Relaxed surfaces of FePtO4 (Cmmm)

Miller indices refer to the conventional cell with roughly a = 6.4 Å, b = 6.6 Å, c = 3.1 Å. A slab's termination, or an adsorbate's site, needn't be the most stable one. Unless it was free, the lattice is the bulk crystal's, which may come from another functional.

A (010) slab (4 Fe, 16 O and 4 Pt atoms), relaxed in r2SCAN+U:
24
Lattice="3.0645 0 0 0 6.3681 0 0 0 26.6132" pbc="T T F"
O 3.063 6.359 7.058
O 1.53 1.97 8.267
O 1.53 4.379 8.263
Pt 1.53 6.358 8.279
Fe 3.061 3.175 8.532
O 3.063 6.358 9.546
O 3.063 3.182 10.45
O 1.531 1.224 11.649
Fe 3.062 6.365 11.613
Pt 1.531 3.181 11.713
O 1.531 5.137 11.656
O 3.063 3.18 12.963
O 3.064 0.008 13.666
Pt 1.531 0.008 14.916
O 1.531 1.964 14.979
Fe 3.063 3.191 15.015
O 1.531 4.419 14.974
O 3.063 0.007 16.179
O 3.063 3.194 17.084
Fe 3.063 0.01 18.098
O 1.531 1.214 18.364
Pt 1.531 3.194 18.351
O 1.531 5.173 18.365
O 3.063 3.194 19.572
